Relaxed point defects in SnGe7O16 (Pmmm)

Each is one defect in a periodic cell, named by the atoms that it adds and removes. Nearby atoms may have rearranged, and its site needn't be the most stable one. Unless it was free, the lattice is the bulk crystal's, which may come from another functional.

One O vacancy (Ge28O63Sn4), relaxed in HSE06:
95
Lattice="-6.326 -6.2796 5.8111 0 -12.5592 11.6222 12.652 12.5592 0" pbc="T T T"
Sn 6.326 6.279 0.002
O 3.194 1.927 1.448
O 0 -1.347 1.517
O 9.481 8.2 1.452
O 6.326 5.024 1.567
Ge 0 -0.028 2.843
O 1.966 -0.002 2.888
Ge 3.184 3.132 2.896
O 5.091 3.174 2.914
O 8.276 6.273 2.915
Ge 9.491 9.412 2.907
O 11.403 9.399 2.919
Ge 6.326 6.262 2.966
O 0 -1.253 4.245
Ge 0 -3.128 4.328
Ge 3.165 -0.004 4.342
O 3.15 1.921 4.344
Ge 9.48 6.273 4.349
O -3.17 -4.353 4.368
Ge 6.326 3.222 4.353
O 6.326 5.091 4.378
O -4.312 -6.277 5.824
Ge -3.135 -3.143 5.813
O -1.203 -3.125 5.812
O 1.203 -3.125 5.812
Ge 3.135 -3.143 5.813
O 2.003 -0.006 5.809
O 4.325 0.005 5.809
Sn 6.326 0.075 5.783
Ge 3.167 3.128 5.805
O 5.106 3.094 5.801
O 7.546 3.094 5.801
O 10.658 6.262 5.803
Ge -3.145 -6.298 7.27
O 0 -5.016 7.347
O 3.132 -4.353 7.259
Ge 0 -3.134 7.297
O 3.174 -1.929 7.261
O 6.326 -1.198 7.342
Ge 3.16 0.002 7.278
O 9.497 1.92 7.263
Ge 6.326 3.127 7.285
O 9.494 4.336 7.257
O 0 -7.553 7.36
O 6.326 1.273 7.37
O -1.242 -9.415 8.714
O -1.938 -6.29 8.713
Ge 0 -6.275 8.71
O 1.938 -6.29 8.713
O 5.106 -3.205 8.658
O 1.235 -3.106 8.725
Ge 3.142 -3.148 8.707
O 4.38 0.002 8.719
Ge 6.326 0.028 8.729
O 8.272 0.002 8.719
O 7.575 3.119 8.73
Ge 9.487 3.133 8.718
O 0 -4.988 10.038
O 6.326 -1.285 10.046
Ge 0 -9.411 10.128
O 0 -7.535 10.09
Ge 6.326 -3.173 10.128
O 6.326 1.26 10.088
O -3.156 -10.632 10.179
O -3.154 -8.212 10.175
Ge 3.161 -6.284 10.153
O 3.176 -4.358 10.155
O 3.184 -1.941 10.161
Ge 9.498 -0.006 10.16
O -2.014 -12.556 11.635
O -1.201 -9.448 11.644
O 1.201 -9.448 11.644
O 2.001 -6.275 11.62
O 4.323 -6.286 11.62
Ge 3.159 -3.151 11.616
O 5.119 -3.158 11.609
O 7.533 -3.158 11.609
Sn 6.326 -0.026 11.618
O 8.32 -0.017 11.614
Sn 0 -12.327 11.819
Ge -3.181 -12.578 13.081
Ge 0 -9.27 13.078
O 3.152 -8.209 13.072
Ge 3.166 -6.277 13.09
Ge 6.326 -3.159 13.095
O 9.484 -1.944 13.068
O 6.326 -5.031 13.192
O -5.084 -15.695 14.525
O -1.966 -12.562 14.51
O 1.22 -9.485 14.469
O 4.376 -6.286 14.537
O 0 -11.313 15.856
O 6.326 -4.992 15.907
O -3.172 -14.492 15.986
O 3.142 -8.221 15.972
